Relaxed surfaces of ErNaO3Li2 (P21/c)

Miller indices refer to the conventional cell with roughly a = 8.3 Å, b = 6.6 Å, c = 5.7 Å, beta = 103.3°. A slab's termination, or an adsorbate's site, needn't be the most stable one. Unless it was free, the lattice is the bulk crystal's, which may come from another functional.

A (100) slab (8 Er, 16 Li, 8 Na and 24 O atoms), relaxed in r2SCAN:
56
Lattice="5.7777 0 0 0 6.5186 0 0 0 30.1244" pbc="T T F"
Li 4.138 0.95 7.701
Li 1.249 2.309 7.701
Li 4.273 3.984 7.658
Li 1.385 5.794 7.658
O 0.246 0.726 8.208
O 3.135 2.533 8.208
O 0.438 4.16 8.385
O 3.327 5.618 8.385
Na 2.38 0.824 9.697
Na 5.269 2.435 9.697
Er 2.315 4.021 9.663
Er 5.204 5.757 9.663
O 4.164 4.081 10.911
O 1.275 5.697 10.911
O 4.506 0.822 11.146
O 1.617 2.438 11.146
Er 0.577 0.757 12.396
Er 3.466 2.502 12.396
Na 0.505 4.089 12.352
Na 3.394 5.689 12.352
O 2.438 0.904 13.687
O 5.327 2.356 13.687
O 2.672 3.993 13.818
O 5.561 5.785 13.818
Li 4.313 0.659 14.4
Li 1.424 2.6 14.4
Li 4.578 4.215 14.416
Li 1.689 5.563 14.416
Li 2.421 0.956 15.709
Li 5.309 2.303 15.709
Li 2.685 3.918 15.724
Li 5.574 5.86 15.724
O 4.326 0.734 16.306
O 1.437 2.526 16.306
O 4.56 4.163 16.437
O 1.671 5.615 16.437
Er 0.643 4.017 17.729
Er 3.532 5.761 17.729
Na 0.715 0.83 17.772
Na 3.604 2.43 17.772
O 2.492 4.081 18.979
O 5.381 5.697 18.979
O 2.834 0.822 19.213
O 5.723 2.437 19.213
Na 4.618 4.083 20.427
Na 1.729 5.694 20.427
Er 4.683 0.761 20.461
Er 1.794 2.498 20.461
O 0.782 0.901 21.739
O 3.671 2.359 21.739
O 0.974 3.986 21.916
O 3.863 5.792 21.916
Li 2.86 4.21 22.424
Li 5.749 5.568 22.424
Li 2.725 0.725 22.466
Li 5.614 2.535 22.466

A (101) slab (12 Er, 24 Li, 12 Na and 36 O atoms), relaxed in r2SCAN:
84
Lattice="6.5186 0 0 0 10.9778 0 0 0 27.2377" pbc="T T F"
Na 0.846 1.42 7.824
O 2.612 10.829 7.758
Li 0.984 9.889 7.94
Li 4.043 9.672 7.962
O 5.639 10.788 7.995
Er 4.104 1.416 8.088
O 5.723 3.022 8.131
Na 4.063 4.572 8.348
O 2.439 2.962 8.525
Li 0.749 7.23 8.553
Er 0.751 4.486 8.673
O 2.32 6.17 8.799
Li 4.081 7.019 8.879
O 5.766 6.105 8.962
O 0.744 8.784 9.648
O 4.179 8.687 9.976
Li 2.273 7.699 10.102
Na 2.464 10.367 10.12
Er 5.796 10.373 10.129
O 4.097 1.05 10.212
Li 5.852 7.541 10.237
Li 2.6 5.426 10.585
O 0.837 0.947 10.682
Er 2.502 2.561 10.718
Na 5.693 2.593 10.652
O 0.874 4.213 10.809
Li 5.502 5.266 10.776
O 3.972 4.154 11.146
O 2.511 6.833 11.888
O 5.609 6.766 12.121
Li 0.927 5.728 12.184
Er 4.016 8.412 12.251
Li 3.897 5.548 12.424
Na 0.831 8.389 12.38
O 5.701 10.015 12.353
Li 0.661 3.459 12.715
Na 4.1 0.626 12.776
O 2.445 9.972 12.779
Er 0.767 0.606 12.854
Li 4.209 3.3 12.916
O 2.355 2.259 12.965
O 5.788 2.193 13.25
O 0.731 4.866 13.988
Li 2.309 3.758 14.322
O 4.164 4.8 14.273
Er 5.752 6.453 14.384
Li 5.858 3.6 14.523
Na 2.418 6.433 14.462
O 4.074 8.065 14.459
Li 2.622 1.511 14.814
O 0.818 8.021 14.885
Na 5.688 9.648 14.858
Er 2.503 9.625 14.986
O 0.909 0.293 15.116
Li 5.592 1.331 15.054
O 4.008 0.226 15.349
O 2.546 2.905 16.091
O 5.645 2.846 16.429
Li 1.016 1.793 16.462
Er 4.017 4.498 16.52
Na 0.825 4.466 16.586
O 5.682 6.112 16.555
Li 3.918 1.633 16.652
O 2.422 6.008 17.026
Li 0.666 10.495 17.001
Er 0.723 7.664 17.108
Na 4.055 7.67 17.117
Li 4.245 10.337 17.136
O 2.339 9.349 17.261
O 5.775 9.253 17.59
O 0.752 0.954 18.276
Li 2.437 0.039 18.359
O 4.199 0.889 18.438
Er 5.768 2.572 18.565
O 4.079 4.097 18.713
Li 5.769 10.807 18.685
Na 2.455 2.487 18.89
O 0.795 4.037 19.106
Er 2.415 5.643 19.15
O 0.88 7.249 19.242
Li 5.535 8.148 19.297
Li 2.476 8.365 19.276
Na 5.672 5.639 19.414
O 3.907 7.207 19.48
